Relaxed structures: Pnma ScAlO3(100) on F-43m CdS(110)

2 cells of ScAlO3(100) on 3 of CdS(110), with [010] along [1-1-2]; the film is strained by +3.1% and −0.1% in the plane and −0.7% along its normal. The learned potential PET-MAD placed the film on the substrate, for up to three pairs of terminations. DFT then relaxed up to 6 Å on each side of the interface, with the rest of the substrate held and the rest of the film rigid, and the same atoms of each slab alone.

The strained slab of Pnma ScAlO3(100) alone (28 Al, 84 O and 28 Sc atoms), relaxed in r2SCAN+rVV10:
140
Lattice="4.1451 5.862 0 -8.2902 5.862 0 0 0 30.24" pbc="T T F"
O -2.459 5.24 6.537
O -0.566 7.916 6.537
O -6.603 8.172 6.538
O -4.712 10.848 6.536
O 0.796 4.946 7.025
O -3.349 7.877 7.025
Sc -3.053 3.272 7.167
Sc -7.199 6.203 7.167
O -0.526 1.484 7.46
Al 0.377 3.196 7.452
O -4.671 4.415 7.461
Al 2.306 5.925 7.451
Al -3.769 6.127 7.452
Sc -0.817 6.087 7.465
Al -1.839 8.856 7.451
Sc -4.96 9.018 7.465
O -1.268 3.69 8.32
O -5.413 6.62 8.32
O 1.292 7.309 8.319
O -2.853 10.24 8.319
O 1.217 2.954 9.022
O 2.814 5.209 9.02
O -2.926 5.886 9.021
O -1.33 8.141 9.021
Sc -0.948 1.784 9.583
Sc -5.093 4.714 9.583
O -0.327 5.739 9.656
O -4.472 8.67 9.656
Al -1.841 4.653 9.916
Al 0.194 7.53 9.916
Al -5.987 7.583 9.916
Al -3.952 10.46 9.916
O -3.385 3.506 10.071
O -7.53 6.437 10.071
Sc 1.304 4.586 10.308
Sc -2.841 7.518 10.308
O -0.872 3.386 10.957
O -5.018 6.316 10.957
O 1.712 7.039 10.956
O -2.433 9.969 10.956
O 1.722 2.626 11.514
O 3.296 4.845 11.513
O -2.424 5.557 11.514
O -0.849 7.776 11.513
Sc -2.83 3.111 12.189
Sc -6.975 6.043 12.189
O 0.747 4.983 12.299
O -3.398 7.914 12.299
Al 0.204 3.165 12.529
Al -3.941 6.096 12.529
Al 2.276 6.096 12.528
Al -1.87 9.027 12.528
O -0.338 1.345 12.757
O -4.483 4.276 12.757
Sc -0.906 6.151 12.863
Sc -5.051 9.082 12.863
O -1.314 3.704 13.541
O -5.459 6.635 13.541
O 1.255 7.349 13.541
O -2.89 10.28 13.541
O 1.256 2.953 14.105
O 2.83 5.169 14.106
O -2.889 5.883 14.105
O -1.316 8.1 14.106
Sc -0.908 1.755 14.783
Sc -5.053 4.686 14.783
O -0.338 5.743 14.891
O -4.483 8.674 14.891
Al -1.87 4.631 15.119
Al -6.015 7.562 15.119
Al 0.204 7.562 15.118
Al -3.941 10.493 15.118
O -3.4 3.519 15.349
O -7.545 6.45 15.349
Sc 1.315 4.577 15.458
Sc -2.83 7.508 15.458
O -0.849 3.379 16.134
O -4.994 6.31 16.134
O 1.721 7.024 16.134
O -2.424 9.955 16.134
O 1.722 2.626 16.698
O 3.296 4.845 16.698
O -2.424 5.557 16.698
O -0.849 7.776 16.698
Sc -2.83 3.111 17.374
Sc -6.975 6.043 17.374
O 0.747 4.983 17.484
O -3.398 7.914 17.484
Al 0.204 3.165 17.714
Al -3.941 6.096 17.714
Al 2.276 6.096 17.714
Al -1.87 9.027 17.714
O -0.338 1.345 17.942
O -4.483 4.276 17.942
Sc -0.906 6.151 18.048
Sc -5.051 9.082 18.048
O -1.314 3.704 18.726
O -5.459 6.635 18.726
O 1.255 7.349 18.726
O -2.89 10.28 18.726
O 1.28 2.945 19.28
O 2.841 5.154 19.281
O -2.865 5.876 19.28
O -1.304 8.085 19.281
Sc -0.898 1.745 19.935
Sc -5.043 4.676 19.935
O -0.354 5.756 20.159
O -4.499 8.687 20.159
Al -1.896 4.609 20.319
Al -6.041 7.54 20.319
Al 0.214 7.593 20.319
Al -3.931 10.524 20.319
O -3.411 3.522 20.579
O -7.556 6.453 20.579
Sc 1.36 4.545 20.65
Sc -2.785 7.476 20.65
O -0.814 3.376 21.219
O -4.959 6.307 21.219
O 1.738 6.982 21.217
O -2.407 9.913 21.217
O 1.674 2.642 21.924
O 3.257 4.882 21.922
O -2.471 5.573 21.924
O -0.888 7.813 21.922
Al 0.028 3.139 22.788
Sc -2.925 3.181 22.769
O 0.923 4.853 22.775
Sc -7.07 6.112 22.769
Al -4.117 6.07 22.788
Al 2.241 6.27 22.787
O -3.222 7.784 22.775
Al -1.904 9.201 22.787
Sc -0.687 5.993 23.074
Sc -4.833 8.924 23.074
O -0.386 1.383 23.216
O -4.531 4.314 23.216
O -1.285 4.018 23.716
O -5.43 6.949 23.716
O 0.974 7.216 23.712
O -3.171 10.147 23.712
